Relaxed point defects in Co2AlB2 (Cmmm)

Each is one defect in a periodic cell, named by the atoms that it adds and removes. Nearby atoms may have rearranged, and its site needn't be the most stable one. Unless it was free, the lattice is the bulk crystal's, which may come from another functional.

One Al vacancy (Al17B36Co36, net moment 0.2 μB), relaxed in r2SCAN:
89
Lattice="-7.3851 -5.6182 0 1.4811 5.6128 -8.0058 4.4228 -5.6074 -8.0058" pbc="T T T"
B -0.002 -3.347 -14.684
B 1.469 -2.319 -14.681
Al 4.514 0.004 -14.68
Co 0.002 -1.638 -13.35
Co -1.514 -3.926 -13.319
Co 1.5 -3.922 -13.322
Co 2.968 -1.63 -13.338
Al -0.005 -5.612 -12.227
Al -2.931 -5.614 -12.02
B -2.958 -3.286 -11.995
B -0.005 -3.304 -12.037
B 2.951 -3.287 -11.979
B -1.477 -2.31 -11.995
B 1.473 -2.311 -12.007
B 4.423 -2.322 -11.983
Al 1.481 0.003 -12.018
Co -1.457 -7.254 -10.672
Co -1.472 -3.977 -10.675
Co 1.444 -3.978 -10.678
Co 4.447 -3.981 -10.671
Co -2.961 -1.639 -10.673
Co 0.01 -1.637 -10.678
Co 2.937 -1.621 -10.674
Co 2.942 1.64 -10.671
B -2.957 -7.923 -9.365
Al -0.004 -5.609 -9.393
B -2.957 -3.305 -9.354
B 2.944 -3.283 -9.372
B -1.475 -2.33 -9.354
B -1.485 -8.916 -9.308
B -0.007 -7.919 -9.34
Al -2.953 -5.614 -9.347
Al 2.968 -5.609 -9.337
B -0.001 -3.298 -9.334
B -4.428 -2.312 -9.312
B 1.47 -2.32 -9.336
Al -1.502 -0.002 -9.328
Al 1.471 0 -9.331
B 1.479 2.314 -9.342
Co -3.005 -9.537 -8.035
Co -1.482 -7.246 -8.004
Co 1.489 -7.239 -8.012
Co -4.435 -3.978 -7.998
Co -1.491 -3.984 -8.008
Co 1.489 -3.976 -8.008
Co -2.919 -1.689 -8.03
Co -0.013 -1.639 -8.007
Co 2.96 -1.631 -8.01
Co -0.016 1.633 -8.011
Co -2.919 1.685 -8.03
Co 1.452 3.924 -8.027
B -2.948 -7.942 -6.674
Al -2.957 -5.614 -6.671
Al 0.011 -5.612 -6.689
B -2.966 -3.287 -6.669
B 0.001 -3.296 -6.673
B 2.949 -3.281 -6.67
B -4.432 -2.269 -6.665
B -1.478 -2.329 -6.673
B 1.47 -2.314 -6.67
Al -1.562 -0.001 -6.669
Al 1.46 0.001 -6.654
B -1.473 2.322 -6.672
B 1.483 2.322 -6.668
B 0.002 3.288 -6.671
Co -4.424 -7.245 -5.335
Co -4.433 -3.982 -5.339
Co -1.489 -3.979 -5.333
Co 1.484 -3.972 -5.336
Co -5.937 -1.693 -5.313
Co -2.909 -1.692 -5.308
Co -0.018 -1.635 -5.335
Co -0.019 1.629 -5.331
Al -2.961 -5.614 -3.996
B -5.908 -3.31 -4.003
B -2.958 -3.305 -3.978
B 0.001 -3.29 -4.007
B -4.43 -2.313 -4.035
B -1.473 -2.328 -3.971
B 1.472 -2.312 -4.009
Al -1.497 -0.001 -4.006
Al -5.911 -5.619 -3.95
Co -4.457 -3.974 -2.671
Co -1.466 -3.989 -2.669
Co -2.976 -1.629 -2.672
Co 0.027 -1.632 -2.665
B -2.953 -3.288 -1.36
B -1.48 -2.323 -1.363
Al -5.91 -5.616 -1.116
